Relaxed structures from a DFT study of Sb on Te's site in free-standing monolayer 2H-MoTe2

They can include metastable forms and reference structures, such as a clean host or a free molecule. Learned potentials proposed many of the starting structures, and made any amorphous part.

A slab (Mo36SbTe71, charge +2, net moment 1 μB), relaxed in r2SCAN+rVV10:
108
Lattice="21.2375 0 0 -10.6187 18.3922 0 0 0 20" pbc="T T F"
Te 0.001 2.044 8.07
Te 7.086 2.043 8.188
Te 10.619 2.045 8.208
Te 14.152 2.041 8.19
Te 3.539 2.051 8.171
Te 17.698 2.05 8.169
Te -1.771 5.094 8.176
Te 1.775 5.098 8.174
Te 5.319 5.113 8.197
Te 8.853 5.109 8.197
Te 12.386 5.111 8.198
Te 15.923 5.112 8.195
Te -3.542 8.175 8.194
Te 0.002 8.172 8.203
Te 3.544 8.176 8.191
Te 7.081 8.176 8.197
Te 10.621 8.176 8.208
Te 14.158 8.174 8.198
Te -5.308 11.239 8.21
Te -1.769 11.238 8.194
Te 1.768 11.239 8.196
Te 5.311 11.239 8.21
Te 8.851 11.236 8.199
Te 12.388 11.237 8.199
Te -7.077 14.301 8.195
Te -3.54 14.303 8.194
Te 0.001 14.304 8.209
Te 3.54 14.302 8.194
Te 7.076 14.3 8.193
Te 10.619 14.301 8.194
Te -8.86 17.375 8.175
Te -5.308 17.373 8.2
Te -1.769 17.367 8.197
Te 1.768 17.369 8.195
Te 5.31 17.371 8.198
Te 8.858 17.37 8.171
Mo -0.008 0.103 9.942
Mo -1.693 3.002 9.944
Mo 1.695 3.013 9.945
Mo 3.513 0.019 9.973
Mo 7.086 0.009 9.994
Mo 14.154 0.003 9.993
Mo 17.727 0.018 9.972
Mo 5.306 3.059 9.983
Mo 8.838 3.07 9.999
Mo 12.4 3.071 9.999
Mo 15.933 3.058 9.982
Mo -3.528 6.121 9.984
Mo 0.003 6.095 9.975
Mo 3.531 6.125 9.984
Mo 7.091 6.136 9.997
Mo 10.618 6.129 10.001
Mo 14.153 6.132 9.997
Mo -1.778 9.196 9.995
Mo 1.783 9.196 9.994
Mo 5.311 9.184 9.999
Mo 8.844 9.195 10.002
Mo 12.396 9.198 10.002
Mo 15.926 9.185 10
Mo -3.528 12.266 9.999
Mo -0.002 12.251 9.999
Mo 3.531 12.264 9.998
Mo 7.091 12.265 9.999
Mo 10.619 12.261 9.997
Mo 14.148 12.263 10
Mo -8.85 15.34 9.984
Mo -5.309 15.323 9.994
Mo -1.781 15.326 9.999
Mo 1.782 15.329 9.998
Mo 5.309 15.324 9.993
Mo 8.849 15.337 9.983
Mo 0 18.386 9.998
Te 7.069 2.044 11.797
Te 10.619 2.045 11.79
Te 14.169 2.042 11.794
Te 17.739 2.048 11.767
Te 3.5 2.051 11.768
Te -1.75 5.057 11.764
Te 1.756 5.062 11.766
Te 5.307 5.106 11.781
Te 8.849 5.108 11.802
Te 12.39 5.109 11.801
Te 15.934 5.103 11.784
Te -3.535 8.16 11.794
Te 0.002 8.152 11.774
Te 3.537 8.161 11.796
Te 7.078 8.172 11.803
Te 10.62 8.175 11.797
Te 14.161 8.17 11.803
Te -5.308 11.24 11.79
Te -1.768 11.233 11.801
Te 1.768 11.234 11.799
Te 5.31 11.239 11.79
Te 8.852 11.24 11.801
Te 12.386 11.242 11.802
Te -7.086 14.315 11.792
Te -3.544 14.307 11.801
Te 0.001 14.305 11.789
Te 3.544 14.306 11.8
Te 7.085 14.315 11.792
Te 10.619 14.315 11.786
Te -8.88 17.413 11.763
Te -5.326 17.383 11.775
Te -1.773 17.37 11.797
Te 1.774 17.371 11.798
Te 5.329 17.382 11.775
Te 8.876 17.408 11.765
Sb 0.002 2.045 11.93

A slab (Mo36SbTe71, charge +1), relaxed in r2SCAN+rVV10:
108
Lattice="21.2375 0 0 -10.6187 18.3922 0 0 0 20" pbc="T T F"
Te -0.002 2.043 8.094
Te 17.682 2.047 8.126
Te 8.842 17.355 8.129
Te 7.079 2.046 8.201
Te 10.617 2.044 8.204
Te 14.144 2.046 8.185
Te 3.545 2.058 8.173
Te -1.76 5.076 8.212
Te 1.784 5.104 8.179
Te 5.323 5.118 8.184
Te 8.852 5.111 8.196
Te 12.38 5.113 8.193
Te 15.922 5.105 8.199
Te -3.539 8.17 8.194
Te 0.001 8.172 8.191
Te 3.541 8.173 8.201
Te 7.081 8.176 8.198
Te 10.621 8.177 8.205
Te 14.159 8.173 8.206
Te -5.313 11.239 8.208
Te -1.773 11.232 8.205
Te 1.766 11.238 8.196
Te 5.309 11.238 8.205
Te 8.848 11.232 8.194
Te 12.387 11.242 8.207
Te -7.082 14.309 8.193
Te -3.547 14.306 8.205
Te -0.003 14.303 8.205
Te 3.532 14.299 8.188
Te 7.074 14.292 8.186
Te 10.612 14.304 8.2
Te -8.871 17.399 8.213
Te -5.308 17.372 8.19
Te -1.772 17.367 8.194
Te 1.761 17.367 8.187
Te 5.314 17.374 8.216
Mo 21.117 0.091 9.937
Mo 19.481 2.917 9.939
Mo 3.557 0.043 9.978
Mo 14.136 0.014 9.985
Mo 17.779 0.05 9.959
Mo 1.714 3.026 9.964
Mo 15.952 3.032 9.977
Mo 5.298 3.084 9.984
Mo 8.847 3.073 9.994
Mo 12.396 3.076 9.993
Mo 0.04 6.124 9.979
Mo 3.552 6.113 9.985
Mo 7.085 6.133 9.994
Mo 10.617 6.13 9.998
Mo 14.147 6.119 9.995
Mo 17.692 6.126 9.986
Mo -5.303 9.189 10.001
Mo -1.77 9.179 9.996
Mo 1.766 9.196 9.992
Mo 5.313 9.192 9.996
Mo 8.847 9.197 9.998
Mo 12.39 9.198 10.001
Mo -7.084 12.272 10.001
Mo -3.541 12.261 9.999
Mo 0 12.255 9.997
Mo 3.531 12.264 9.994
Mo 7.091 12.263 9.994
Mo 10.604 12.26 9.996
Mo -5.324 15.335 9.995
Mo -1.775 15.331 9.997
Mo 1.778 15.332 9.992
Mo 5.31 15.302 9.986
Mo 12.383 15.327 9.986
Mo 8.83 15.364 9.978
Mo -3.539 18.387 9.991
Mo -0.002 18.384 9.993
Te -1.743 5.035 11.724
Te -8.897 17.436 11.722
Te 5.335 17.387 11.737
Te 7.067 2.047 11.78
Te 10.618 2.043 11.783
Te 14.162 2.044 11.786
Te 17.723 2.032 11.798
Te 3.515 2.063 11.779
Te 1.775 5.074 11.776
Te 5.315 5.111 11.791
Te 8.848 5.109 11.796
Te 12.384 5.109 11.799
Te 15.93 5.092 11.777
Te -3.533 8.155 11.797
Te 0.004 8.158 11.788
Te 3.536 8.162 11.782
Te 7.078 8.173 11.795
Te 10.619 8.175 11.794
Te 14.161 8.167 11.793
Te -5.312 11.239 11.794
Te -1.77 11.229 11.791
Te 1.768 11.235 11.794
Te 5.308 11.24 11.785
Te 8.846 11.237 11.799
Te 12.383 11.246 11.793
Te -7.092 14.322 11.798
Te -3.549 14.31 11.79
Te 0.001 14.306 11.786
Te 3.538 14.305 11.793
Te 7.08 14.309 11.787
Te 10.606 14.318 11.777
Te -5.32 17.383 11.786
Te -1.774 17.372 11.794
Te 1.769 17.37 11.793
Te 8.849 17.401 11.796
Sb 0.004 2.046 11.906

A slab (Mo36SbTe71, charge +1, net moment 2 μB), relaxed in r2SCAN+rVV10:
108
Lattice="21.2375 0 0 -10.6187 18.3922 0 0 0 20" pbc="T T F"
Te 0.001 2.043 8.082
Te 3.537 2.049 8.176
Te 7.085 2.044 8.193
Te 10.62 2.045 8.208
Te 14.155 2.043 8.193
Te 17.704 2.049 8.177
Te -1.772 5.103 8.175
Te 1.774 5.103 8.175
Te 5.316 5.112 8.195
Te 8.852 5.11 8.198
Te 12.388 5.11 8.198
Te 15.924 5.112 8.196
Te -3.541 8.178 8.192
Te 0.001 8.176 8.199
Te 3.544 8.178 8.193
Te 7.083 8.175 8.198
Te 10.62 8.174 8.207
Te 14.157 8.175 8.198
Te -5.31 11.239 8.209
Te -1.769 11.241 8.195
Te 1.771 11.241 8.196
Te 5.312 11.239 8.209
Te 8.85 11.237 8.2
Te 12.389 11.237 8.199
Te -7.076 14.301 8.194
Te -3.538 14.305 8.196
Te 0.001 14.305 8.209
Te 3.541 14.305 8.197
Te 7.078 14.301 8.195
Te 10.62 14.299 8.197
Te -8.855 17.37 8.177
Te -5.308 17.37 8.201
Te -1.768 17.37 8.196
Te 1.771 17.37 8.197
Te 5.31 17.37 8.201
Te 8.857 17.371 8.178
Mo 0.002 0.088 9.947
Mo -1.691 3.023 9.945
Mo 1.694 3.022 9.945
Mo 3.517 0.012 9.975
Mo 7.085 0.005 9.993
Mo 14.156 0.005 9.993
Mo 17.723 0.013 9.976
Mo 5.303 3.061 9.983
Mo 8.842 3.072 9.997
Mo 12.398 3.071 9.997
Mo 15.936 3.061 9.983
Mo -3.53 6.127 9.982
Mo 0.001 6.104 9.974
Mo 3.533 6.127 9.982
Mo 7.084 6.133 9.995
Mo 10.62 6.126 9.999
Mo 14.156 6.133 9.994
Mo -1.775 9.197 9.992
Mo 1.777 9.197 9.992
Mo 5.312 9.186 9.997
Mo 8.846 9.198 9.999
Mo 12.394 9.198 9.999
Mo 15.928 9.185 9.997
Mo -3.532 12.265 9.996
Mo 0.001 12.252 9.996
Mo 3.535 12.265 9.997
Mo 7.09 12.265 9.999
Mo 10.62 12.257 9.996
Mo 14.15 12.265 9.998
Mo -8.847 15.335 9.985
Mo -5.311 15.32 9.993
Mo -1.777 15.332 9.997
Mo 1.779 15.331 9.997
Mo 5.313 15.321 9.994
Mo 8.85 15.335 9.985
Mo 0.001 18.385 9.997
Te 3.497 2.05 11.763
Te 7.069 2.045 11.79
Te 10.62 2.044 11.787
Te 14.17 2.045 11.791
Te 17.743 2.05 11.764
Te -1.752 5.069 11.764
Te 1.754 5.069 11.763
Te 5.305 5.106 11.781
Te 8.848 5.109 11.797
Te 12.392 5.109 11.796
Te 15.936 5.106 11.781
Te -3.534 8.164 11.79
Te 0.001 8.157 11.773
Te 3.536 8.164 11.79
Te 7.08 8.172 11.797
Te 10.62 8.174 11.792
Te 14.16 8.172 11.797
Te -5.309 11.239 11.786
Te -1.768 11.235 11.795
Te 1.77 11.236 11.795
Te 5.311 11.239 11.788
Te 8.852 11.24 11.798
Te 12.388 11.24 11.798
Te -7.084 14.313 11.792
Te -3.541 14.307 11.795
Te 0.001 14.305 11.785
Te 3.544 14.307 11.796
Te 7.087 14.313 11.792
Te 10.62 14.311 11.783
Te -8.874 17.404 11.765
Te -5.323 17.379 11.774
Te -1.772 17.372 11.795
Te 1.774 17.372 11.795
Te 5.326 17.379 11.775
Te 8.877 17.405 11.765
Sb 0.001 2.044 11.918

A slab (Mo36SbTe71, net moment 1 μB), relaxed in r2SCAN+rVV10:
108
Lattice="21.2375 0 0 -10.6187 18.3922 0 0 0 20" pbc="T T F"
Te 0.002 2.044 8.126
Te 7.083 2.044 8.21
Te 10.618 2.043 8.214
Te 14.148 2.042 8.198
Te 17.684 2.037 8.155
Te 3.548 2.051 8.183
Te -1.761 5.098 8.198
Te 1.779 5.114 8.183
Te 5.32 5.115 8.197
Te 8.853 5.11 8.213
Te 12.386 5.111 8.211
Te 15.927 5.107 8.205
Te -3.538 8.175 8.205
Te 0.001 8.179 8.2
Te 3.541 8.177 8.21
Te 7.082 8.177 8.213
Te 10.622 8.176 8.219
Te 14.161 8.175 8.218
Te -5.31 11.239 8.219
Te -1.772 11.238 8.216
Te 1.766 11.241 8.21
Te 5.309 11.239 8.214
Te 8.849 11.237 8.21
Te 12.39 11.242 8.218
Te -7.078 14.306 8.205
Te -3.542 14.304 8.217
Te -0.004 14.302 8.216
Te 3.532 14.299 8.205
Te 7.074 14.297 8.199
Te 10.617 14.305 8.203
Te -8.854 17.383 8.199
Te -5.305 17.369 8.199
Te -1.77 17.366 8.209
Te 1.761 17.366 8.205
Te 5.302 17.366 8.205
Te 8.837 17.361 8.154
Mo 21.177 0.052 9.944
Mo 19.484 2.988 9.944
Mo 3.553 0.021 9.984
Mo 14.147 0.003 9.995
Mo 17.724 0.014 9.97
Mo 1.734 3.046 9.963
Mo 15.94 3.046 9.984
Mo 5.305 3.078 9.991
Mo 8.85 3.067 10.007
Mo 12.393 3.068 10.004
Mo -3.536 6.127 9.99
Mo 0.025 6.13 9.985
Mo 3.547 6.121 9.991
Mo 7.082 6.132 10.005
Mo 10.621 6.13 10.011
Mo 14.158 6.124 10.005
Mo -5.303 9.191 10.011
Mo -1.769 9.187 10.004
Mo 1.766 9.198 10.002
Mo 5.311 9.195 10.007
Mo 8.85 9.198 10.011
Mo 12.392 9.198 10.013
Mo -7.08 12.27 10.011
Mo -3.54 12.261 10.011
Mo 0 12.259 10.009
Mo 3.535 12.262 10.006
Mo 7.084 12.263 10.004
Mo 10.612 12.265 10.005
Mo -8.851 15.331 9.99
Mo -5.317 15.333 10.004
Mo -1.772 15.328 10.009
Mo 1.771 15.327 10.005
Mo 5.306 15.316 9.995
Mo 8.84 15.347 9.984
Mo -3.54 18.387 10.002
Mo -0.002 18.387 10.006
Te -1.745 5.053 11.747
Te -8.885 17.419 11.747
Te 7.067 2.045 11.791
Te 10.62 2.043 11.798
Te 14.168 2.042 11.791
Te 17.727 2.033 11.78
Te 3.512 2.057 11.777
Te 1.768 5.079 11.778
Te 5.308 5.108 11.795
Te 8.848 5.108 11.803
Te 12.392 5.106 11.804
Te 15.94 5.094 11.784
Te -3.531 8.156 11.801
Te 0.003 8.16 11.794
Te 3.535 8.163 11.791
Te 7.078 8.174 11.803
Te 10.62 8.175 11.805
Te 14.164 8.168 11.803
Te -5.311 11.239 11.804
Te -1.77 11.232 11.802
Te 1.769 11.235 11.803
Te 5.31 11.241 11.798
Te 8.849 11.244 11.804
Te 12.386 11.248 11.802
Te -7.09 14.322 11.801
Te -3.547 14.309 11.801
Te 0 14.305 11.801
Te 3.541 14.306 11.8
Te 7.083 14.315 11.791
Te 10.612 14.323 11.784
Te -5.32 17.38 11.794
Te -1.774 17.372 11.803
Te 1.771 17.37 11.799
Te 5.323 17.378 11.768
Te 8.855 17.401 11.781
Sb 0.005 2.046 11.874

A slab (Mo36SbTe71, charge +1, net moment 2 μB), relaxed in HSE06:
108
Lattice="21.0747 0 0 -10.5374 18.2512 0 0 0 20" pbc="T T F"
Te 0 2.027 8.07
Te 3.507 2.036 8.176
Te 7.029 2.03 8.198
Te 10.537 2.03 8.215
Te 14.046 2.03 8.198
Te 17.568 2.035 8.176
Te -1.761 5.06 8.174
Te 1.761 5.06 8.174
Te 5.275 5.073 8.202
Te 8.784 5.072 8.205
Te 12.291 5.072 8.205
Te 15.8 5.073 8.202
Te -3.517 8.114 8.196
Te 0 8.11 8.206
Te 3.517 8.114 8.197
Te 7.028 8.113 8.205
Te 10.537 8.112 8.214
Te 14.046 8.113 8.204
Te -5.271 11.153 8.215
Te -1.757 11.154 8.201
Te 1.758 11.154 8.202
Te 5.271 11.153 8.216
Te 8.782 11.151 8.207
Te 12.293 11.151 8.206
Te -7.025 14.191 8.2
Te -3.513 14.195 8.203
Te 0 14.196 8.215
Te 3.513 14.195 8.203
Te 7.025 14.191 8.2
Te 10.537 14.189 8.205
Te -8.791 17.238 8.178
Te -5.271 17.238 8.21
Te -1.756 17.238 8.203
Te 1.756 17.238 8.203
Te 5.271 17.238 8.21
Te 8.791 17.238 8.178
Mo 0 0.098 9.94
Mo -1.672 2.994 9.937
Mo 1.672 2.993 9.937
Mo 3.477 0.021 9.971
Mo 7.028 0.009 9.991
Mo 14.047 0.009 9.991
Mo 17.598 0.021 9.971
Mo 5.256 3.035 9.981
Mo 8.771 3.049 9.996
Mo 12.304 3.048 9.996
Mo 15.819 3.035 9.98
Mo 0 6.043 9.967
Mo -3.5 6.076 9.979
Mo 3.5 6.076 9.979
Mo 7.029 6.086 9.994
Mo 10.537 6.079 9.998
Mo 14.046 6.086 9.993
Mo -1.765 9.123 9.988
Mo 1.765 9.123 9.989
Mo 5.269 9.114 9.996
Mo 8.777 9.128 9.999
Mo 12.297 9.128 9.999
Mo 15.805 9.114 9.995
Mo -3.507 12.17 9.995
Mo 0 12.157 9.994
Mo 3.508 12.17 9.996
Mo 7.035 12.173 9.998
Mo 10.537 12.163 9.996
Mo 14.039 12.173 9.997
Mo -8.782 15.224 9.983
Mo -5.275 15.203 9.992
Mo -1.765 15.214 9.995
Mo 1.765 15.214 9.995
Mo 5.275 15.203 9.992
Mo 8.782 15.224 9.983
Mo 0 18.245 9.996
Te 3.465 2.035 11.755
Te 7.012 2.031 11.782
Te 10.538 2.03 11.777
Te 14.063 2.031 11.782
Te 17.609 2.035 11.755
Te -1.738 5.027 11.753
Te 1.737 5.027 11.753
Te 5.262 5.067 11.771
Te 8.779 5.071 11.789
Te 12.296 5.071 11.788
Te 15.812 5.067 11.77
Te -3.508 8.099 11.78
Te 0 8.089 11.757
Te 3.508 8.099 11.781
Te 7.024 8.109 11.789
Te 10.538 8.111 11.784
Te 14.051 8.109 11.788
Te -1.756 11.147 11.784
Te 1.756 11.147 11.784
Te -5.269 11.152 11.777
Te 5.27 11.152 11.778
Te 8.783 11.155 11.79
Te 12.292 11.154 11.79
Te -7.033 14.205 11.784
Te -3.517 14.197 11.785
Te 0 14.195 11.776
Te 3.517 14.198 11.786
Te 7.033 14.205 11.784
Te 10.538 14.203 11.774
Te -5.288 17.249 11.76
Te -1.761 17.24 11.786
Te 1.761 17.24 11.785
Te 5.288 17.249 11.76
Te -8.809 17.276 11.757
Te 8.809 17.276 11.757
Sb 0 2.029 11.93

A slab (Mo36SbTe71, charge +1), relaxed in HSE06:
108
Lattice="21.0747 0 0 -10.5374 18.2512 0 0 0 20" pbc="T T F"
Te -0.008 2.024 8.089
Te 17.549 2.033 8.121
Te 8.778 17.223 8.121
Te 3.516 2.046 8.175
Te 7.025 2.033 8.203
Te 10.538 2.031 8.207
Te 14.039 2.035 8.186
Te -1.74 5.031 8.22
Te 1.774 5.063 8.177
Te 5.286 5.079 8.186
Te 8.787 5.074 8.199
Te 12.29 5.076 8.195
Te 15.802 5.064 8.202
Te -3.509 8.104 8.197
Te 0.004 8.109 8.193
Te 3.517 8.109 8.203
Te 7.032 8.114 8.199
Te 10.542 8.115 8.208
Te 14.053 8.11 8.21
Te -1.758 11.146 8.208
Te 8.784 11.147 8.195
Te -5.271 11.152 8.211
Te 1.756 11.152 8.196
Te 5.271 11.152 8.206
Te 12.294 11.157 8.211
Te -7.03 14.202 8.197
Te -3.52 14.197 8.208
Te -0.002 14.194 8.206
Te 3.508 14.191 8.188
Te 7.025 14.182 8.186
Te 10.53 14.195 8.201
Te -5.268 17.243 8.193
Te -1.757 17.238 8.196
Te 1.75 17.236 8.188
Te 5.276 17.242 8.219
Te -8.806 17.271 8.22
Mo 17.661 0.058 9.949
Mo 20.93 0.097 9.931
Mo 19.328 2.868 9.931
Mo 7.024 -0.001 9.986
Mo 14.03 0.02 9.978
Mo 3.53 0.051 9.973
Mo 1.693 3.003 9.959
Mo 15.84 3.003 9.973
Mo 5.258 3.064 9.979
Mo 8.781 3.05 9.989
Mo 12.304 3.055 9.988
Mo 0.051 6.073 9.974
Mo 3.527 6.064 9.979
Mo 7.032 6.088 9.988
Mo 10.541 6.083 9.993
Mo 14.043 6.071 9.991
Mo 17.558 6.073 9.981
Mo -5.259 9.117 9.997
Mo -1.754 9.106 9.99
Mo 1.755 9.125 9.986
Mo 5.275 9.121 9.989
Mo 8.783 9.129 9.993
Mo 12.298 9.128 9.997
Mo -7.028 12.181 9.996
Mo -3.514 12.166 9.994
Mo 0.004 12.161 9.99
Mo 3.507 12.172 9.986
Mo 7.042 12.17 9.987
Mo 10.522 12.168 9.991
Mo -5.285 15.221 9.99
Mo -1.76 15.216 9.99
Mo 1.767 15.216 9.984
Mo 5.275 15.183 9.977
Mo 12.282 15.211 9.981
Mo 8.764 15.258 9.973
Mo 0.001 18.245 9.987
Te -1.721 4.989 11.706
Te -8.832 17.308 11.705
Te 5.299 17.255 11.717
Te 7.015 2.034 11.768
Te 10.539 2.029 11.77
Te 14.055 2.03 11.774
Te 17.59 2.008 11.792
Te 3.489 2.052 11.768
Te 1.765 5.036 11.767
Te 5.277 5.074 11.779
Te 8.783 5.072 11.782
Te 12.292 5.07 11.788
Te 15.811 5.051 11.767
Te -3.502 8.09 11.784
Te 0.008 8.095 11.774
Te 3.512 8.1 11.768
Te 7.028 8.112 11.782
Te 10.54 8.113 11.782
Te 14.055 8.105 11.781
Te -1.754 11.144 11.776
Te 1.758 11.149 11.779
Te -5.27 11.153 11.782
Te 5.271 11.155 11.769
Te 8.781 11.152 11.787
Te 12.29 11.161 11.78
Te -7.038 14.216 11.784
Te -3.52 14.202 11.776
Te 0.003 14.197 11.77
Te 3.515 14.197 11.777
Te 7.029 14.199 11.773
Te 10.523 14.209 11.767
Te -1.758 17.241 11.78
Te 1.759 17.238 11.777
Te -5.279 17.252 11.774
Te 8.777 17.272 11.791
Sb 0.006 2.03 11.911

A slab (Mo36SbTe71, charge +1), relaxed in HSE06:
108
Lattice="21.0747 0 0 -10.5374 18.2512 0 0 0 20" pbc="T T F"
Te 0.001 2.027 8.083
Te 3.504 2.04 8.186
Te 7.025 2.03 8.196
Te 10.538 2.031 8.21
Te 14.049 2.031 8.195
Te 17.573 2.034 8.178
Te -1.755 5.056 8.179
Te 1.766 5.068 8.153
Te 5.273 5.079 8.198
Te 8.783 5.071 8.203
Te 12.294 5.072 8.202
Te 15.804 5.072 8.199
Te -3.515 8.111 8.196
Te 0.003 8.107 8.208
Te 3.519 8.116 8.19
Te 7.031 8.114 8.195
Te 10.539 8.111 8.209
Te 14.048 8.111 8.202
Te 8.782 11.148 8.195
Te -5.27 11.151 8.211
Te -1.758 11.153 8.197
Te 1.756 11.155 8.193
Te 5.27 11.152 8.21
Te 12.294 11.151 8.203
Te -7.026 14.194 8.194
Te -3.515 14.196 8.201
Te -0.001 14.195 8.21
Te 3.51 14.194 8.193
Te 7.023 14.187 8.188
Te 10.532 14.188 8.199
Te -8.794 17.24 8.185
Te -5.271 17.239 8.2
Te -1.758 17.239 8.201
Te 1.755 17.239 8.196
Te 5.273 17.236 8.206
Te 8.785 17.229 8.151
Mo 21.024 0.075 9.937
Mo -1.661 2.986 9.941
Mo 1.665 3.046 9.94
Mo 3.495 0.013 9.972
Mo 7.021 0.007 9.988
Mo 14.045 0.007 9.985
Mo 17.613 0.015 9.963
Mo 5.263 3.048 9.978
Mo 8.772 3.045 9.992
Mo 12.304 3.048 9.992
Mo 15.823 3.036 9.979
Mo 0.015 6.031 9.965
Mo -3.498 6.071 9.98
Mo 3.489 6.079 9.975
Mo 7.027 6.094 9.989
Mo 10.539 6.08 9.994
Mo 14.05 6.084 9.992
Mo -1.765 9.125 9.986
Mo 1.772 9.128 9.984
Mo 5.274 9.112 9.989
Mo 8.777 9.128 9.992
Mo 12.298 9.126 9.994
Mo 15.806 9.113 9.993
Mo -3.508 12.169 9.991
Mo 0 12.156 9.989
Mo 3.504 12.172 9.988
Mo 7.039 12.171 9.988
Mo 10.53 12.16 9.988
Mo 14.043 12.175 9.992
Mo -5.277 15.209 9.988
Mo -1.764 15.214 9.991
Mo 1.766 15.215 9.989
Mo 5.275 15.194 9.982
Mo 8.77 15.232 9.973
Mo 12.288 15.213 9.977
Mo 0.001 18.247 9.991
Te 3.465 2.045 11.744
Te 0.005 8.088 11.749
Te 5.29 17.244 11.748
Te -8.819 17.272 11.742
Te 7.011 2.032 11.778
Te 10.538 2.029 11.775
Te 14.063 2.028 11.777
Te 17.612 2.025 11.751
Te -1.728 5.026 11.751
Te 1.743 5.04 11.772
Te 5.262 5.075 11.766
Te 8.778 5.071 11.781
Te 12.297 5.07 11.785
Te 15.814 5.065 11.771
Te -3.506 8.099 11.778
Te 3.512 8.104 11.776
Te 7.027 8.113 11.786
Te 10.538 8.112 11.779
Te 14.051 8.109 11.785
Te -1.755 11.149 11.781
Te 1.757 11.15 11.78
Te -5.27 11.153 11.775
Te 5.27 11.153 11.767
Te 8.781 11.153 11.785
Te 12.291 11.156 11.781
Te -7.035 14.206 11.779
Te -3.518 14.198 11.779
Te 0.001 14.195 11.77
Te 3.516 14.197 11.779
Te 7.031 14.2 11.776
Te 10.529 14.201 11.764
Te -5.284 17.247 11.766
Te -1.761 17.241 11.78
Te 1.76 17.239 11.78
Te 8.798 17.264 11.77
Sb 0.001 2.027 11.917

A slab (Mo36SbTe71, net moment 1 μB), relaxed in HSE06:
108
Lattice="21.0747 0 0 -10.5374 18.2512 0 0 0 20" pbc="T T F"
Te -0.004 2.026 8.13
Te 3.518 2.037 8.181
Te 7.026 2.03 8.205
Te 10.537 2.028 8.207
Te 14.042 2.029 8.195
Te 17.548 2.022 8.152
Te -1.746 5.055 8.2
Te 1.767 5.071 8.18
Te 5.279 5.076 8.193
Te 8.786 5.072 8.205
Te 12.293 5.072 8.203
Te 15.807 5.067 8.201
Te -3.509 8.11 8.2
Te 0.003 8.112 8.197
Te 3.515 8.112 8.205
Te 7.029 8.115 8.206
Te 10.542 8.114 8.21
Te 14.054 8.111 8.21
Te -5.269 11.153 8.211
Te -1.757 11.151 8.209
Te 1.755 11.154 8.202
Te 5.269 11.153 8.207
Te 8.783 11.152 8.203
Te 12.295 11.157 8.211
Te -7.025 14.199 8.201
Te -3.515 14.196 8.209
Te -0.003 14.194 8.207
Te 3.507 14.191 8.199
Te 7.022 14.189 8.196
Te 10.535 14.198 8.201
Te -5.267 17.24 8.197
Te -1.757 17.236 8.203
Te 1.75 17.235 8.199
Te 5.264 17.234 8.203
Te 8.769 17.227 8.152
Te -8.789 17.254 8.201
Mo 21.003 0.049 9.939
Mo 19.326 2.956 9.939
Mo 3.524 0.028 9.977
Mo 14.04 0.005 9.983
Mo 17.592 0.016 9.963
Mo 1.721 3.023 9.958
Mo 8.782 3.045 9.992
Mo 12.298 3.046 9.991
Mo 15.822 3.022 9.976
Mo 5.263 3.055 9.981
Mo -3.51 6.079 9.981
Mo 0.031 6.079 9.976
Mo 3.521 6.072 9.981
Mo 7.028 6.086 9.991
Mo 10.541 6.084 9.995
Mo 14.05 6.077 9.992
Mo -5.261 9.122 9.996
Mo -1.754 9.116 9.991
Mo 1.754 9.127 9.988
Mo 5.272 9.125 9.992
Mo 8.783 9.129 9.995
Mo 12.297 9.128 9.997
Mo -7.024 12.176 9.996
Mo -3.513 12.167 9.996
Mo 0.001 12.165 9.993
Mo 3.509 12.169 9.991
Mo 7.031 12.169 9.991
Mo 10.531 12.171 9.992
Mo -8.784 15.214 9.982
Mo -5.276 15.216 9.991
Mo -1.758 15.212 9.993
Mo 1.758 15.21 9.99
Mo 5.267 15.199 9.983
Mo 8.773 15.233 9.977
Mo -3.513 18.249 9.989
Mo -0.001 18.248 9.991
Te -1.731 5.015 11.732
Te 5.281 17.244 11.75
Te -8.816 17.286 11.732
Te 3.488 2.044 11.765
Te 7.015 2.031 11.771
Te 10.539 2.028 11.776
Te 14.059 2.027 11.772
Te 17.589 2.014 11.772
Te 1.758 5.042 11.766
Te 5.27 5.071 11.776
Te 8.782 5.071 11.781
Te 12.297 5.069 11.783
Te 15.817 5.056 11.767
Te -3.503 8.096 11.78
Te 0.004 8.099 11.773
Te 3.51 8.102 11.771
Te 7.026 8.112 11.781
Te 10.54 8.113 11.782
Te 14.056 8.107 11.78
Te -1.755 11.147 11.778
Te -5.269 11.153 11.782
Te 1.757 11.15 11.78
Te 5.269 11.155 11.777
Te 8.782 11.157 11.783
Te 12.292 11.161 11.78
Te -7.034 14.211 11.781
Te -3.518 14.2 11.779
Te 0 14.196 11.778
Te 3.513 14.196 11.778
Te 7.029 14.203 11.772
Te 10.531 14.211 11.768
Te -5.278 17.248 11.774
Te -1.759 17.239 11.78
Te 1.757 17.238 11.778
Te 8.782 17.267 11.772
Sb 0.005 2.03 11.87
